Relaxed structures: P63/mmc ZrNi3(0001) on Pnnm CrB4(001)

2 cells of ZrNi3(0001) on 2 of CrB4(001), with [11-20] along [010]; the film is strained by +3.9% and +3.5% in the plane and −3.2% along its normal. The learned potential PET-MAD placed the film on the substrate, for up to three pairs of terminations. DFT then relaxed up to 6 Å on each side of the interface, with the rest of the substrate held and the rest of the film rigid, and the same atoms of each slab alone.

The interface (56 B, 14 Cr, 36 Ni and 12 Zr atoms), relaxed in r2SCAN+rVV10:
118
Lattice="0 5.4516 0 -9.4122 0 0 0 0 33.6" pbc="T T F"
Cr -9.411 0 6.642
Cr -4.705 0 6.642
B -5.7 1.749 6.621
B -0.994 1.749 6.621
B -8.412 3.704 6.617
B -3.705 3.704 6.617
B -8.76 2.087 6.695
B -4.054 2.087 6.695
B -5.357 3.367 6.698
B -0.65 3.367 6.698
B -6.33 0.711 7.861
B -1.624 0.711 7.861
B -8.129 0.981 7.896
B -3.423 0.981 7.896
Cr -7.057 2.726 7.949
Cr -2.351 2.726 7.949
B -5.988 4.471 7.896
B -1.282 4.471 7.896
B -7.791 4.74 7.868
B -3.084 4.74 7.868
B -5.784 1.735 9.342
B -1.078 1.735 9.342
B -8.656 2.022 9.341
B -3.95 2.022 9.341
B -5.462 3.431 9.341
B -0.756 3.431 9.341
B -8.333 3.717 9.342
B -3.627 3.717 9.342
Cr -9.411 0.001 9.356
Cr -4.705 0.001 9.356
B -6.291 0.717 10.749
B -1.585 0.717 10.749
B -8.12 0.982 10.749
B -3.414 0.982 10.749
Cr -7.059 2.726 10.749
Cr -2.353 2.726 10.749
B -5.998 4.47 10.749
B -1.292 4.47 10.749
B -7.827 4.734 10.749
B -3.121 4.734 10.749
Cr -4.711 0.005 12.152
B -5.778 1.745 12.18
B -1.066 1.735 12.177
B -8.643 2.004 12.17
B -3.941 2.016 12.165
B -5.479 3.448 12.176
B -0.766 3.437 12.166
B -8.343 3.708 12.175
B -3.641 3.716 12.174
Cr -9.409 5.448 12.154
B -6.303 0.726 13.629
B -1.609 0.701 13.602
B -8.121 0.973 13.601
B -3.412 0.996 13.575
Cr -7.066 2.728 13.605
Cr -2.352 2.726 13.582
B -6 4.474 13.608
B -1.295 4.46 13.579
B -7.822 4.735 13.62
B -3.096 4.75 13.596
Cr -4.673 0.029 14.845
B -8.682 1.999 14.946
B -4.019 2.06 14.923
B -0.686 3.383 14.914
Cr -0.041 5.425 14.876
B -1.039 1.704 14.986
B -5.445 3.465 15.007
B -8.369 3.707 15.001
B -3.687 3.739 14.956
B -5.752 1.751 15.061
Ni -7.114 2.713 16.363
Zr -7.046 0.002 16.588
Ni -2.256 0.067 16.726
Ni -4.564 1.312 16.829
Ni -0.015 1.42 16.837
Ni -9.394 4.035 16.832
Ni -4.533 4.219 16.834
Zr -2.338 2.767 16.861
Ni -7.851 1.486 18.712
Ni -7.855 4.002 18.736
Ni -5.412 0.028 18.787
Ni -3.22 1.251 18.841
Zr -0.772 0.016 18.91
Ni -0.578 2.745 18.857
Zr -5.505 2.76 18.856
Ni -3.213 4.269 18.852
Zr -7.065 0.025 20.882
Ni -2.492 0.029 20.905
Ni -4.65 1.267 20.884
Ni -9.318 1.512 20.891
Ni -7.187 2.749 20.859
Zr -2.353 2.752 20.899
Ni -9.318 3.985 20.895
Ni -4.648 4.24 20.885
Ni -5.338 0.025 22.949
Ni -7.913 1.521 22.95
Ni -0.632 2.751 22.949
Ni -3.207 4.246 22.95
Zr -0.779 0.025 22.967
Ni -3.207 1.257 22.95
Zr -5.485 2.751 22.967
Ni -7.914 3.983 22.95
Zr -7.055 0.026 24.989
Ni -2.49 0.026 25.025
Ni -4.632 1.263 25.025
Ni -9.337 1.514 25.025
Ni -7.197 2.751 25.025
Zr -2.349 2.752 24.989
Ni -9.338 3.989 25.025
Ni -4.631 4.24 25.025
Ni -5.483 0.024 27.024
Zr -0.777 0.027 26.965
Ni -7.841 1.393 27.024
Ni -3.136 1.384 27.024
Ni -0.777 2.75 27.024
Zr -5.484 2.753 26.965
Ni -7.842 4.11 27.024
Ni -3.135 4.119 27.024

The strained slab of P63/mmc ZrNi3(0001) alone (36 Ni and 12 Zr atoms), relaxed in r2SCAN+rVV10:
48
Lattice="0 5.4516 0 -9.4122 0 0 0 0 24" pbc="T T F"
Zr -7.079 0.032 6.919
Ni -2.339 0.032 6.899
Ni -4.749 1.436 6.902
Ni -0.042 1.355 6.902
Ni -7.045 2.758 6.899
Zr -2.373 2.758 6.919
Ni -4.748 4.081 6.902
Ni -0.042 4.161 6.902
Ni -5.383 0.033 8.885
Zr -0.81 0.033 8.931
Ni -3.226 1.281 8.884
Ni -7.932 1.509 8.884
Zr -5.516 2.758 8.931
Ni -0.677 2.758 8.885
Ni -7.932 4.007 8.884
Ni -3.226 4.235 8.884
Zr -7.083 0.032 10.946
Zr -2.377 2.758 10.946
Ni -2.518 0.033 10.972
Ni -4.659 1.272 10.97
Ni -9.366 1.519 10.97
Ni -7.224 2.758 10.972
Ni -9.366 3.998 10.97
Ni -4.659 4.244 10.97
Ni -5.365 0.032 13.021
Zr -0.806 0.032 13.039
Ni -3.235 1.264 13.022
Ni -7.941 1.528 13.022
Zr -5.512 2.758 13.039
Ni -0.659 2.758 13.021
Ni -7.941 3.99 13.022
Ni -3.235 4.253 13.022
Zr -7.083 0.033 15.061
Ni -2.518 0.033 15.098
Ni -4.66 1.27 15.097
Ni -9.365 1.521 15.097
Ni -7.224 2.758 15.098
Zr -2.377 2.759 15.061
Ni -9.366 3.996 15.097
Ni -4.659 4.247 15.097
Zr -0.805 0.034 17.037
Zr -5.511 2.76 17.037
Ni -5.51 0.031 17.097
Ni -7.869 1.4 17.096
Ni -3.163 1.391 17.097
Ni -0.804 2.757 17.097
Ni -7.87 4.117 17.097
Ni -3.163 4.126 17.096
